Relaxed point defects in Mg4Zn7O11 (Cc)

Each is one defect in a periodic cell, named by the atoms that it adds and removes. Nearby atoms may have rearranged, and its site needn't be the most stable one. Unless it was free, the lattice is the bulk crystal's, which may come from another functional.

One O vacancy (Mg16O43Zn28, charge +2), relaxed in r2SCAN:
87
Lattice="1.9137 5.6183 -8.0682 -1.9137 5.6183 8.0682 11.4545 -2.8092 0.0177" pbc="T T T"
O 8.563 3.741 -7.57
Zn 2.627 4.683 -6.615
Zn 5.635 3.724 -6.211
Zn 8.615 4.701 -5.859
O 12.265 1.848 -5.76
Zn 11.402 3.531 -5.778
O 3.827 3.753 -5.38
O 6.854 4.674 -4.976
Zn 6.387 6.551 -4.715
O 9.905 3.75 -4.631
Zn 9.344 1.817 -4.355
Mg 0.965 3.741 -4.047
O 4.529 6.549 -3.894
Mg 4.024 4.668 -3.665
O 7.574 1.886 -3.517
Mg 7.035 3.742 -3.258
O 10.651 0.927 -3.191
O 10.648 6.528 -3.187
O 2.232 4.635 -2.856
Mg 10.059 4.683 -2.911
O 5.25 3.756 -2.459
Zn 4.698 1.888 -2.21
Zn 1.692 6.302 -2.185
Zn 4.716 7.522 -2.178
O 8.291 4.681 -2.087
Zn 7.672 0.924 -1.802
Zn 7.71 6.54 -1.803
O 11.316 3.749 -1.73
Zn 10.699 1.851 -1.462
Zn 10.731 7.505 -1.437
O 2.901 1.869 -1.341
O 2.897 7.488 -1.334
Zn 2.353 3.716 -1.071
Zn 2.325 9.373 -1.082
O 5.916 6.567 -0.952
O 5.877 0.937 -0.937
Zn 5.377 4.68 -0.734
O 8.933 1.861 -0.603
O 8.95 7.499 -0.587
Zn 8.374 3.737 -0.357
O 0.536 3.745 -0.277
O 0.522 9.35 -0.264
Mg 0.021 1.867 -0.016
Mg 11.452 4.672 0.021
O 3.567 4.715 0.104
O 3.589 10.267 0.122
Mg 3.088 0.891 0.326
Mg 3.09 6.584 0.429
O 6.589 3.734 0.504
O 9.688 -0.905 0.833
Mg 6.032 1.879 0.777
O 9.67 4.671 0.807
Mg 6.108 7.495 0.768
Mg 9.083 0.947 1.113
Mg 9.114 6.502 1.086
O 1.278 0.942 1.173
O 1.273 6.578 1.173
Zn 0.702 4.719 1.43
O 4.208 1.875 1.618
O 4.331 7.498 1.594
Zn 3.767 3.81 1.823
O 7.3 0.936 1.945
O 7.358 6.559 1.951
Zn 6.763 4.693 2.217
O 10.349 1.873 2.287
Zn 9.767 3.772 2.527
Zn 1.85 1.883 2.724
O 1.909 3.78 2.697
Zn 1.374 7.482 2.928
O 4.967 4.694 3.075
Zn 4.427 6.585 3.328
O 8.005 3.728 3.431
Zn 7.436 1.851 3.678
O -0.44 7.478 3.759
Mg 10.411 1.345 4.102
O 2.62 6.562 4.14
Mg 2.115 4.702 4.428
O 5.673 1.89 4.551
Mg 5.135 3.758 4.786
Mg 8.173 4.686 5.136
O 0.334 4.699 5.257
Zn -0.251 6.601 5.516
O 3.351 3.754 5.599
O 6.387 4.699 5.954
O 9.397 3.745 6.351
Zn 3.472 4.65 7.345
Zn 6.484 3.77 7.654

One Mg vacancy (Mg15O44Zn28, charge -2), relaxed in r2SCAN:
87
Lattice="1.9137 5.6183 -8.0682 -1.9137 5.6183 8.0682 11.4545 -2.8092 0.0177" pbc="T T T"
O 5.553 4.691 -8.007
O 8.529 3.717 -7.557
Zn 2.618 4.713 -6.635
Zn 5.659 3.739 -6.287
Zn 8.667 4.687 -5.868
O 12.292 1.862 -5.745
Zn 11.688 3.718 -5.465
O 3.866 3.754 -5.412
O 6.854 4.671 -5.012
Zn 6.331 6.563 -4.78
O 9.884 3.762 -4.639
Zn 9.379 1.809 -4.365
O 1.488 7.491 -4.269
Mg 12.393 0.929 -3.996
O 4.535 6.543 -3.934
Mg 4.009 4.68 -3.691
O 7.559 1.897 -3.554
Mg 7.047 3.753 -3.292
O 10.694 1.149 -3.196
O 10.635 6.494 -3.176
Mg 10.082 4.643 -2.904
O 2.244 4.667 -2.85
O 5.255 3.77 -2.499
Zn 1.63 6.515 -2.546
Zn 4.688 1.894 -2.215
Zn 4.685 7.512 -2.22
O 8.288 4.671 -2.089
Zn 7.766 0.929 -1.833
Zn 7.717 6.546 -1.817
O 11.311 3.767 -1.663
Zn 10.726 1.849 -1.451
Zn 10.747 7.502 -1.473
O 2.902 1.886 -1.366
O 2.892 7.482 -1.351
Zn 2.314 3.744 -1.109
Zn 2.341 9.388 -1.12
O 5.9 1 -0.968
O 5.904 6.567 -0.98
Zn 5.367 4.678 -0.756
O 8.939 1.895 -0.557
O 8.947 7.461 -0.582
Zn 8.423 3.784 -0.318
O 0.536 3.739 -0.233
O 0.562 9.314 -0.244
Mg 0.002 1.857 0
Mg 0.009 7.469 0.034
O 3.574 4.687 0.099
Mg 3.069 0.93 0.336
Mg 3.053 6.55 0.363
O 6.597 3.768 0.453
Mg 6.086 7.491 0.741
Mg 6.1 1.898 0.751
O 9.691 -0.921 0.894
O 9.691 4.705 0.873
Mg 9.111 0.939 1.143
Mg 9.124 6.555 1.138
O 1.299 0.96 1.209
O 1.283 6.548 1.194
Zn 0.681 4.693 1.48
O 4.3 1.866 1.554
O 4.296 7.474 1.554
Zn 3.725 3.73 1.823
O 7.313 0.92 1.928
O 7.322 6.567 1.924
Zn 6.764 4.697 2.227
O 10.355 1.861 2.35
O 1.933 3.748 2.685
Zn 9.734 3.756 2.653
Zn 1.369 1.866 2.938
Zn 1.383 7.492 2.919
O 4.938 4.678 3.046
O 7.937 3.639 3.27
Zn 4.432 6.563 3.303
Zn 7.477 1.849 3.705
O -0.39 7.504 3.759
Mg -0.952 3.755 4.053
O 2.63 6.556 4.129
Mg 2.104 4.692 4.397
O 5.651 1.846 4.522
Mg 5.189 3.743 4.763
O 0.327 4.67 5.203
O 3.341 3.734 5.547
Zn -0.328 6.555 5.494
O 6.089 4.686 6.124
O 9.529 3.626 6.515
Zn 3.595 4.686 7.265
Zn 6.556 3.771 7.701

One Mg vacancy (Mg15O44Zn28, charge -1, atomic moments summing to 0.9 μB), relaxed in r2SCAN:
87
Lattice="1.9137 5.6183 -8.0682 -1.9137 5.6183 8.0682 11.4545 -2.8092 0.0177" pbc="T T T"
O 5.534 4.69 -7.993
O 8.537 3.729 -7.563
Zn 2.613 4.704 -6.621
Zn 5.652 3.743 -6.271
Zn 8.668 4.689 -5.866
O 12.28 1.856 -5.741
Zn 11.693 3.717 -5.475
O 3.858 3.753 -5.401
O 6.864 4.675 -5.011
Zn 6.329 6.563 -4.776
O 9.888 3.753 -4.64
Zn 9.371 1.822 -4.377
O 1.484 7.49 -4.278
Mg 12.405 0.933 -3.999
O 4.535 6.545 -3.931
Mg 4.008 4.68 -3.678
O 7.565 1.894 -3.555
Mg 7.045 3.753 -3.289
O 10.682 1.134 -3.199
O 10.638 6.507 -3.178
Mg 10.083 4.651 -2.909
O 2.237 4.668 -2.844
Zn 1.645 6.525 -2.553
O 5.257 3.765 -2.487
Zn 4.69 1.891 -2.213
Zn 4.685 7.509 -2.215
O 8.292 4.676 -2.093
Zn 7.752 0.931 -1.84
Zn 7.715 6.547 -1.819
O 11.311 3.76 -1.676
Zn 10.746 7.498 -1.471
O 2.896 1.878 -1.365
Zn 10.736 1.858 -1.449
O 2.89 7.486 -1.347
Zn 2.326 3.747 -1.103
Zn 2.339 9.383 -1.114
O 5.908 0.981 -0.972
O 5.909 6.567 -0.976
Zn 5.371 4.678 -0.748
O 8.942 1.886 -0.574
O 8.951 7.472 -0.59
Zn 8.429 3.779 -0.336
O 0.545 9.328 -0.252
O 0.535 3.741 -0.239
Mg 0 1.865 0.005
Mg 0.009 7.468 0.026
O 3.58 4.685 0.108
Mg 3.061 0.931 0.349
Mg 3.056 6.551 0.368
O 6.612 3.761 0.466
Mg 6.096 1.891 0.75
Mg 6.085 7.496 0.743
O 9.687 -0.922 0.882
O 9.687 4.697 0.875
Mg 9.118 0.939 1.131
Mg 9.124 6.554 1.128
O 1.283 0.952 1.202
O 1.279 6.551 1.192
Zn 0.687 4.695 1.478
O 4.301 1.865 1.556
O 4.297 7.482 1.558
Zn 3.721 3.727 1.831
O 7.324 0.931 1.938
O 7.325 6.564 1.926
Zn 6.756 4.702 2.213
O 10.351 1.866 2.346
Zn 9.759 3.751 2.641
O 1.928 3.747 2.689
Zn 1.37 1.863 2.935
Zn 1.389 7.489 2.918
O 4.948 4.678 3.047
O 7.946 3.647 3.28
Zn 4.427 6.564 3.301
Zn 7.469 1.835 3.707
O -0.396 7.5 3.762
Mg -0.947 3.752 4.048
O 2.629 6.554 4.134
Mg 2.099 4.69 4.401
O 5.658 1.855 4.519
Mg 5.165 3.74 4.763
O 0.319 4.674 5.212
Zn -0.305 6.553 5.486
O 3.338 3.739 5.561
O 6.132 4.686 6.099
O 9.527 3.637 6.49
Zn 3.552 4.676 7.285
Zn 6.546 3.769 7.704

One Zn vacancy (Mg16O44Zn27, charge -2), relaxed in r2SCAN:
87
Lattice="1.9137 5.6183 -8.0682 -1.9137 5.6183 8.0682 11.4545 -2.8092 0.0177" pbc="T T T"
O 5.507 4.686 -7.939
O 8.535 3.745 -7.6
Zn 2.618 4.71 -6.578
Zn 5.62 3.731 -6.214
Zn 8.644 4.716 -5.882
O 12.244 1.832 -5.731
Zn 11.723 3.719 -5.522
O 3.83 3.705 -5.353
O 6.865 4.689 -5.028
Zn 6.241 6.595 -4.758
O 9.831 3.718 -4.7
Zn 9.369 1.85 -4.404
Mg 0.978 3.762 -4.021
O 12.398 4.682 -4.017
O 4.624 6.465 -3.782
Mg 4.023 4.682 -3.651
O 7.575 1.873 -3.549
Mg 7.115 3.774 -3.311
O 10.634 0.927 -3.198
Mg 10.349 4.697 -3.052
O 2.231 4.651 -2.817
Zn 1.703 6.542 -2.56
O 5.316 3.737 -2.478
Zn 4.701 1.905 -2.179
O 8.431 4.69 -2.172
Zn 4.689 7.502 -2.211
Zn 7.751 6.518 -1.86
Zn 7.713 0.926 -1.831
O 11.307 3.707 -1.632
Zn 10.752 1.868 -1.46
Zn 10.758 7.535 -1.437
O 2.913 1.872 -1.324
O 2.898 7.496 -1.301
Zn 2.336 3.746 -1.068
Zn 2.313 9.377 -1.062
O 5.934 0.941 -0.963
O 5.969 6.563 -0.952
Zn 5.388 4.688 -0.757
O 8.946 1.855 -0.604
O 8.944 7.498 -0.597
Zn 8.473 3.78 -0.433
O 0.523 3.729 -0.257
O 0.501 9.324 -0.259
Mg 0.012 1.852 0.033
Mg 0 7.464 0.021
O 3.609 4.684 0.109
Mg 3.013 0.94 0.433
O 6.67 3.747 0.436
Mg 3.045 6.536 0.401
Mg 6.099 1.898 0.738
Mg 6.09 7.503 0.747
O 9.659 -0.92 0.836
O 9.668 4.693 0.855
O 1.226 0.831 1.035
Mg 9.126 0.937 1.117
Mg 9.121 6.551 1.105
O 1.258 6.582 1.205
Zn 0.704 4.673 1.482
O 4.332 1.872 1.551
O 4.305 7.479 1.574
O 7.339 0.957 1.919
Zn 3.648 3.69 1.874
O 7.333 6.556 1.919
Zn 6.749 4.691 2.165
O 10.335 1.876 2.325
Zn 9.79 3.741 2.576
O 1.953 3.938 2.693
O 4.981 4.67 3.05
Zn 1.376 7.442 2.962
Zn 4.412 6.543 3.31
O 7.984 3.773 3.405
Zn 7.445 1.871 3.669
O -0.436 7.49 3.802
Mg -0.932 3.781 4.039
O 2.637 6.554 4.19
Mg 2.082 4.673 4.431
O 5.667 1.889 4.51
Mg 5.12 3.74 4.77
O 8.708 1.046 4.891
Mg 8.157 4.69 5.124
O 0.299 4.691 5.267
O 3.354 3.77 5.613
Zn -0.27 6.556 5.554
O 6.374 4.679 5.949
O 9.364 3.798 6.352
Zn 3.453 4.68 7.34
Zn 6.5 3.77 7.699

One Zn vacancy (Mg16O44Zn27, charge -1, atomic moments summing to 0.9 μB), relaxed in r2SCAN:
87
Lattice="1.9137 5.6183 -8.0682 -1.9137 5.6183 8.0682 11.4545 -2.8092 0.0177" pbc="T T T"
O 5.505 4.681 -7.949
O 8.529 3.747 -7.601
Zn 2.612 4.707 -6.586
Zn 5.623 3.72 -6.228
Zn 8.65 4.709 -5.882
O 12.254 1.839 -5.733
Zn 11.71 3.716 -5.511
O 3.832 3.716 -5.369
O 6.854 4.695 -5.031
Zn 6.28 6.587 -4.783
O 9.825 3.715 -4.689
Zn 9.365 1.843 -4.394
Mg 0.971 3.765 -4.02
O 0.959 7.494 -4.043
O 4.653 6.479 -3.797
Mg 4.007 4.671 -3.665
O 7.567 1.87 -3.547
Mg 7.117 3.769 -3.312
O 10.634 0.926 -3.188
Mg 10.324 4.694 -3.037
O 2.23 4.666 -2.824
O 5.307 3.754 -2.493
Zn 1.665 6.541 -2.548
Zn 4.703 1.908 -2.193
O 8.419 4.688 -2.164
Zn 4.691 7.506 -2.192
Zn 7.765 6.518 -1.853
Zn 7.715 0.924 -1.828
O 11.296 3.708 -1.622
Zn 10.741 1.863 -1.451
Zn 10.747 7.535 -1.429
O 2.914 1.873 -1.334
O 2.898 7.487 -1.317
Zn 2.329 3.744 -1.086
Zn 2.317 9.368 -1.074
O 5.923 0.946 -0.97
O 5.959 6.562 -0.97
Zn 5.396 4.679 -0.757
O 8.939 1.856 -0.593
O 8.938 7.501 -0.587
Zn 8.474 3.782 -0.421
O 0.511 9.333 -0.251
O 0.53 3.729 -0.248
Mg 0.011 1.855 0.039
Mg -0.004 7.467 0.031
O 3.606 4.681 0.1
Mg 3.04 0.937 0.407
O 6.665 3.753 0.443
Mg 3.049 6.538 0.392
Mg 6.115 1.898 0.731
Mg 6.095 7.501 0.743
O 9.666 -0.921 0.848
O 9.67 4.695 0.865
O 1.25 0.838 1.056
Mg 9.125 0.936 1.128
Mg 9.117 6.552 1.115
O 1.265 6.57 1.211
Zn 0.694 4.686 1.473
O 4.336 1.88 1.553
O 4.307 7.476 1.566
Zn 3.68 3.705 1.84
O 7.334 0.953 1.929
O 7.328 6.555 1.925
Zn 6.756 4.691 2.177
O 10.347 1.873 2.331
Zn 9.785 3.739 2.582
O 1.976 3.936 2.673
O 4.969 4.665 3.045
Zn 1.37 7.458 2.961
Zn 4.419 6.548 3.303
O 7.982 3.766 3.418
Zn 7.44 1.869 3.674
O -0.435 7.495 3.8
Mg -0.962 3.785 4.052
O 2.634 6.55 4.172
Mg 2.082 4.677 4.444
O 5.65 1.882 4.509
Mg 5.128 3.744 4.773
O 8.691 1.04 4.905
Mg 8.162 4.687 5.137
O 0.299 4.682 5.256
Zn -0.268 6.551 5.542
O 3.351 3.757 5.606
O 6.376 4.678 5.957
O 9.377 3.791 6.367
Zn 3.458 4.68 7.333
Zn 6.502 3.776 7.709

One interstitial O atom (Mg16O45Zn28, charge -2), loosely relaxed in r2SCAN:
89
Lattice="1.9137 5.6183 -8.0682 -1.9137 5.6183 8.0682 11.4545 -2.8092 0.0177" pbc="T T T"
O 8.44 3.707 -7.628
Zn 2.63 4.677 -6.614
Zn 5.622 3.7 -6.282
Zn 8.673 4.692 -5.929
O 12.286 1.931 -5.733
Zn 11.755 3.874 -5.477
O 3.846 3.704 -5.378
O 6.839 4.675 -5.066
Zn 6.329 6.563 -4.818
O 9.789 3.733 -4.67
Zn 9.372 1.856 -4.407
Mg 0.966 3.839 -4.011
O 4.492 6.577 -3.992
O 12.242 4.543 -3.699
Mg 4.028 4.69 -3.689
O 7.569 1.857 -3.55
Mg 7.163 3.76 -3.354
O 10.623 0.936 -3.185
Mg 10.337 4.66 -2.969
O 2.276 4.646 -2.81
O 5.345 3.787 -2.538
Zn 1.574 6.411 -2.309
Zn 4.741 1.94 -2.236
Zn 4.657 7.487 -2.237
O 8.413 4.655 -2.15
Zn 7.775 6.485 -1.903
Zn 7.717 0.916 -1.826
Zn 10.762 7.518 -1.464
O 2.954 1.838 -1.4
Zn 10.697 1.794 -1.399
O 11.172 3.652 -1.442
O 2.91 7.443 -1.283
Zn 2.281 9.324 -1.157
Zn 2.331 3.683 -1.086
O 5.905 0.931 -0.99
O 5.948 6.559 -1.047
Zn 5.435 4.672 -0.783
O 8.929 7.462 -0.656
O 8.894 1.821 -0.545
Zn 8.532 3.775 -0.389
O 0.557 3.704 -0.288
O 0.512 9.299 -0.254
O 3.641 4.665 0.044
O 3.586 10.231 0.039
Mg 11.417 4.641 0.168
Mg 3.159 0.883 0.29
Mg -0.039 1.875 0.257
O 6.681 3.751 0.436
Mg 3.012 6.481 0.425
O 9.452 -1.034 0.722
Mg 6.186 1.875 0.708
Mg 6.052 7.464 0.696
O 9.618 4.803 0.909
O 1.428 0.812 1.101
Mg 9.122 6.666 1.109
Mg 9.208 0.871 1.183
O 1.246 6.492 1.268
O 4.378 1.844 1.498
Zn 0.598 4.548 1.567
O 4.288 7.443 1.551
Zn 3.825 3.723 1.764
O 7.36 0.932 1.932
O 7.324 6.599 1.895
O -0.204 2.671 2.191
Zn 6.811 4.72 2.151
O 10.199 2.103 2.358
O 2.14 3.833 2.682
Zn 9.718 3.895 2.654
Zn 1.452 1.926 2.793
O 5.023 4.692 3.003
Zn 1.344 7.446 2.976
Zn 4.427 6.545 3.295
O 7.922 3.823 3.493
Zn 7.491 1.888 3.65
Mg 10.503 0.834 3.91
O -0.434 7.572 3.853
O 2.647 6.553 4.159
Mg 2.096 4.694 4.398
O 5.649 1.862 4.468
Mg 5.137 3.73 4.698
O 8.695 1.024 4.88
O 0.286 4.636 5.168
Mg 8.17 4.695 5.226
O 3.353 3.727 5.542
Zn -0.303 6.511 5.54
O 6.328 4.675 5.907
O 9.397 3.792 6.471
Zn 3.452 4.652 7.262
Zn 6.378 3.695 7.607

One interstitial O atom (Mg16O45Zn28, charge -1, atomic moments summing to 0.9 μB), loosely relaxed in r2SCAN:
89
Lattice="1.9137 5.6183 -8.0682 -1.9137 5.6183 8.0682 11.4545 -2.8092 0.0177" pbc="T T T"
O 8.475 3.716 -7.634
Zn 2.633 4.68 -6.616
Zn 5.627 3.703 -6.276
Zn 8.649 4.694 -5.932
O 12.284 1.921 -5.738
Zn 11.689 3.818 -5.508
O 3.845 3.719 -5.379
O 6.842 4.673 -5.056
Zn 6.345 6.56 -4.811
O 9.803 3.733 -4.692
Zn 9.374 1.851 -4.398
Mg 0.968 3.809 -4.024
O 4.525 6.554 -3.952
O 12.247 4.544 -3.711
Mg 4.027 4.673 -3.672
O 7.574 1.863 -3.554
Mg 7.135 3.757 -3.34
O 10.638 0.939 -3.173
Mg 10.272 4.667 -2.985
O 2.261 4.623 -2.804
O 5.329 3.767 -2.523
Zn 1.623 6.394 -2.322
Zn 4.719 1.92 -2.242
O 8.4 4.664 -2.156
Zn 4.691 7.498 -2.213
Zn 7.771 6.502 -1.889
Zn 7.709 0.921 -1.833
O 11.226 3.665 -1.52
Zn 10.755 7.518 -1.468
O 2.933 1.847 -1.396
Zn 10.711 1.802 -1.394
O 2.914 7.454 -1.305
Zn 2.313 3.682 -1.059
Zn 2.293 9.335 -1.147
O 5.898 0.933 -0.991
O 5.957 6.555 -1.023
Zn 5.419 4.673 -0.781
O 8.901 1.852 -0.576
O 8.937 7.478 -0.641
Zn 8.49 3.789 -0.394
O 0.515 9.317 -0.264
O 0.527 3.688 -0.204
O 3.619 4.68 0.045
O 3.594 10.235 0.046
Mg -0.024 7.463 0.1
Mg -0.035 1.827 0.191
Mg 3.155 0.882 0.284
O 6.662 3.753 0.444
Mg 3.032 6.51 0.414
O 9.508 -0.97 0.739
Mg 6.139 1.886 0.707
Mg 6.075 7.474 0.71
O 9.637 4.773 0.88
O 1.413 0.836 1.093
Mg 9.137 0.915 1.142
Mg 9.126 6.635 1.106
O 1.255 6.527 1.24
O 4.34 1.858 1.513
Zn 0.629 4.624 1.561
O 4.303 7.454 1.551
Zn 3.816 3.75 1.764
O 7.326 0.944 1.924
O 7.338 6.589 1.908
Zn 6.799 4.718 2.161
O 10.25 2.034 2.319
O -0.21 2.493 2.497
Zn 9.736 3.848 2.614
O 2.089 3.828 2.651
Zn 1.576 1.887 2.79
O 5.01 4.691 3.013
Zn 1.353 7.461 2.965
Zn 4.428 6.553 3.294
O 7.949 3.803 3.464
Zn 7.457 1.888 3.648
O -0.438 7.543 3.822
Mg 10.475 0.894 3.966
O 2.639 6.546 4.142
Mg 2.09 4.689 4.388
O 5.644 1.873 4.481
Mg 5.134 3.74 4.714
O 8.681 1.017 4.873
O 0.285 4.643 5.176
Mg 8.172 4.694 5.193
O 3.347 3.737 5.538
Zn -0.296 6.52 5.527
O 6.345 4.683 5.909
O 9.393 3.787 6.439
Zn 3.463 4.649 7.266
Zn 6.422 3.727 7.623

One interstitial Mg atom (Mg17O44Zn28, charge +2), loosely relaxed in r2SCAN:
89
Lattice="1.9137 5.6183 -8.0682 -1.9137 5.6183 8.0682 11.4545 -2.8092 0.0177" pbc="T T T"
O 5.502 4.719 -8.029
O 8.542 3.731 -7.513
Zn 2.579 4.784 -6.681
Zn 5.752 3.842 -6.295
O 12.278 1.829 -5.775
Zn 8.724 4.708 -5.814
Zn 11.7 3.693 -5.486
O 3.928 4.002 -5.448
O 6.907 4.713 -4.987
Zn 6.361 6.597 -4.742
O 9.924 3.723 -4.6
Zn 9.354 1.843 -4.389
O 1.501 7.455 -4.297
Mg 1.005 3.704 -4.082
O 4.552 6.667 -3.921
Mg 4.051 4.802 -3.664
O 7.546 1.865 -3.535
O 10.667 0.887 -3.257
Mg 7.04 3.747 -3.282
O 10.639 6.501 -3.17
Mg 10.064 4.649 -2.88
O 2.25 4.662 -2.911
Zn 1.65 6.508 -2.569
O 5.227 3.749 -2.497
Zn 4.703 1.867 -2.239
O 8.277 4.658 -2.076
Zn 4.682 7.464 -2.132
Zn 7.731 0.927 -1.8
Zn 7.688 6.513 -1.781
O 11.327 3.739 -1.673
Zn 10.708 1.883 -1.57
Zn 10.695 7.454 -1.451
O 2.929 1.851 -1.36
O 2.853 7.494 -1.331
Zn 2.408 3.732 -1.211
Zn 2.345 9.395 -1.153
O 5.917 0.956 -0.986
O 5.888 6.513 -0.919
Zn 5.356 4.629 -0.722
O 8.983 1.878 -0.587
O 8.927 7.491 -0.583
O 0.53 3.631 -0.48
Zn 8.39 3.757 -0.342
O 0.564 9.351 -0.287
Mg 11.423 -1 -0.015
Mg 0.014 7.474 0.031
O 3.516 4.68 0.124
Mg 3.073 0.958 0.38
Mg 3.033 6.56 0.387
O 6.596 3.735 0.516
Mg 6.103 1.861 0.76
O 9.669 4.708 0.839
Mg 6.054 7.491 0.775
O 9.697 -0.908 0.887
Mg 9.179 0.964 1.138
Zn 0.809 4.528 1.113
Mg 9.069 6.555 1.124
O 1.277 1.025 1.17
O 1.232 6.515 1.331
O 4.306 1.882 1.58
O 4.235 7.521 1.595
Zn 3.726 3.727 1.839
O 7.388 0.953 1.937
O 7.282 6.531 1.954
Zn 6.676 4.685 2.233
O 10.498 1.926 2.369
Zn 9.629 3.788 2.526
O 1.846 3.902 2.696
Zn 1.631 7.832 2.849
Zn 1.368 1.91 2.921
O 4.867 4.653 3.157
Mg 0.612 5.67 3.237
Zn 4.418 6.567 3.306
O 7.933 3.733 3.453
Zn 7.463 1.808 3.704
O -0.313 7.393 3.71
Mg 10.468 0.84 4.084
O 2.483 6.493 4.057
Mg 2.389 4.545 4.504
O 5.701 1.84 4.561
Mg 5.238 3.698 4.853
O 0.398 4.719 5.056
Mg 8.166 4.678 5.159
Zn -0.284 6.566 5.612
O 3.489 3.663 5.731
O 6.423 4.692 6.028
O 9.382 3.697 6.339
Zn 3.528 4.69 7.397
Zn 6.504 3.767 7.769

One interstitial Zn atom (Mg16O44Zn29, charge +2), loosely relaxed in r2SCAN:
89
Lattice="1.9137 5.6183 -8.0682 -1.9137 5.6183 8.0682 11.4545 -2.8092 0.0177" pbc="T T T"
O 5.513 4.705 -7.975
O 8.534 3.733 -7.654
Zn 2.566 4.698 -6.603
Zn 5.608 3.673 -6.288
Zn 8.729 4.634 -5.925
O 12.239 1.887 -5.729
Zn 11.631 3.729 -5.462
O 3.843 3.785 -5.406
O 6.917 4.541 -5.075
Zn 6.552 6.349 -4.763
O 9.846 3.727 -4.602
Zn 9.384 1.82 -4.367
O 1.363 7.496 -4.212
Mg 0.971 3.81 -4.019
O 4.622 6.68 -4.001
Mg 4.026 4.754 -3.718
O 7.572 1.781 -3.563
Mg 7.098 3.656 -3.337
O 10.6 6.545 -3.155
O 10.659 0.966 -3.145
O 2.254 4.74 -2.874
Mg 10.062 4.681 -2.899
O 5.291 3.776 -2.583
Zn 1.58 6.545 -2.492
Zn 4.67 1.946 -2.199
O 8.238 4.673 -2.097
Zn 4.631 7.522 -2.137
Zn 7.71 0.938 -1.801
Zn 7.765 6.574 -1.849
O 11.247 3.757 -1.648
Zn 10.759 7.518 -1.45
Zn 10.691 1.894 -1.406
O 2.903 1.922 -1.296
O 2.857 7.541 -1.344
Zn 2.279 3.788 -1.151
O 5.883 0.936 -0.993
Zn 5.463 4.78 -0.961
O 5.959 6.641 -1.018
Zn 2.259 9.405 -1.046
O 8.953 7.497 -0.603
O 8.873 1.905 -0.541
Zn 8.382 3.798 -0.342
O 0.521 3.757 -0.232
O 0.474 9.332 -0.22
O 3.611 4.804 -0.101
Mg 0 1.877 0.032
Mg 11.399 4.655 0.075
Mg 3.054 0.957 0.406
Mg 2.994 6.593 0.367
O 6.458 3.768 0.515
Mg 6.144 1.814 0.721
Mg 6.084 7.497 0.743
O 9.683 -0.907 0.903
O 9.602 4.693 0.897
Mg 9.123 6.579 1.116
O 1.263 0.944 1.203
Mg 9.132 0.95 1.157
O 1.238 6.567 1.229
Zn 4.399 3.902 1.304
Zn 0.696 4.696 1.496
O 4.318 1.926 1.645
O 4.297 7.426 1.556
O 7.325 6.567 1.932
O 7.322 0.918 1.96
Zn 6.882 4.72 2.24
O 10.343 1.88 2.371
Zn 9.806 3.746 2.621
Zn 1.119 1.79 2.921
O 1.771 3.712 2.852
Zn 1.346 7.533 2.949
O 4.913 4.555 3.073
Zn 4.371 6.529 3.304
Zn 3.444 2.909 3.364
O 7.982 3.757 3.493
Zn 7.497 1.853 3.686
O -0.444 7.541 3.817
Mg 10.48 0.975 4.101
O 2.597 6.595 4.156
O 5.642 1.915 4.481
Mg 1.953 4.811 4.495
Mg 5.306 3.807 4.884
Mg 8.237 4.724 5.189
O 0.218 4.729 5.311
O 3.371 3.744 5.429
Zn -0.278 6.613 5.557
O 6.473 4.734 6.044
O 9.396 3.77 6.413
Zn 3.458 4.662 7.291
Zn 6.556 3.765 7.752

O in place of one Mg atom (Mg15O45Zn28, charge +2), loosely relaxed in r2SCAN:
88
Lattice="1.9137 5.6183 -8.0682 -1.9137 5.6183 8.0682 11.4545 -2.8092 0.0177" pbc="T T T"
O 5.513 4.683 -7.949
O 8.608 3.772 -7.573
Zn 2.604 4.669 -6.652
Zn 5.65 3.737 -6.234
O 12.271 1.862 -5.759
Zn 8.669 4.72 -5.839
O 3.832 3.728 -5.407
Zn 11.797 3.701 -5.425
O 6.874 4.681 -4.997
Zn 6.348 6.58 -4.765
O 9.975 3.769 -4.685
Zn 9.363 1.884 -4.442
O 1.499 7.526 -4.264
Mg 0.98 3.762 -4.049
O 4.561 6.569 -3.9
Mg 4.02 4.708 -3.711
O 7.589 1.903 -3.561
Mg 7.013 3.756 -3.271
O 10.64 0.939 -3.23
O 10.632 6.528 -3.167
Mg 10.08 4.675 -2.932
O 2.224 4.677 -2.847
O 5.204 3.765 -2.453
Zn 1.661 6.55 -2.543
Zn 4.721 1.859 -2.226
Zn 4.692 7.523 -2.187
O 8.293 4.684 -2.115
Zn 7.676 0.939 -1.848
Zn 7.724 6.554 -1.848
O 11.299 3.703 -1.706
Zn 10.581 1.919 -1.586
Zn 10.758 7.491 -1.452
O 2.9 1.843 -1.353
O 2.89 7.477 -1.332
Zn 2.649 3.726 -1.245
Zn 2.35 9.363 -1.086
O 5.915 0.945 -0.971
O 5.935 6.58 -0.973
Zn 5.41 4.711 -0.72
O 8.893 1.916 -0.626
O 8.961 7.502 -0.604
Zn 8.393 3.821 -0.358
O 0.528 9.311 -0.274
O 0.023 3.526 -0.039
Mg 0.002 7.444 -0.002
O 11.16 -0.632 0.126
O 3.568 4.679 0.125
Mg 3.046 0.93 0.384
Mg 3.055 6.551 0.384
O 6.615 3.746 0.482
Mg 6.092 1.877 0.749
Mg 6.099 7.522 0.742
O 9.82 -0.796 0.789
O 9.681 4.692 0.85
Mg 9.133 1.104 1.121
Mg 9.12 6.554 1.105
O 1.251 6.507 1.184
O 1.355 0.836 1.358
O 4.308 1.865 1.561
O 4.308 7.496 1.552
Zn 0.69 4.726 1.669
O 7.37 0.946 1.924
Zn 3.748 3.718 1.851
O 7.334 6.565 1.915
Zn 6.745 4.706 2.196
O 10.34 1.907 2.402
Zn 9.777 3.793 2.599
O 1.952 3.743 2.726
Zn 1.381 7.472 2.927
Zn 1.392 1.869 2.961
O 4.958 4.685 3.064
Zn 4.442 6.573 3.28
O 7.977 3.753 3.407
Zn 7.485 1.855 3.683
O -0.402 7.509 3.786
Mg -0.946 3.781 4.097
O 2.638 6.556 4.123
O 5.687 1.889 4.511
Mg 2.13 4.688 4.45
Mg 5.146 3.75 4.775
Mg 8.151 4.707 5.106
O 0.339 4.687 5.255
Zn -0.263 6.546 5.521
O 3.377 3.76 5.624
O 6.394 4.713 5.963
O 9.38 3.645 6.153
Zn 3.479 4.676 7.357
Zn 6.492 3.735 7.623
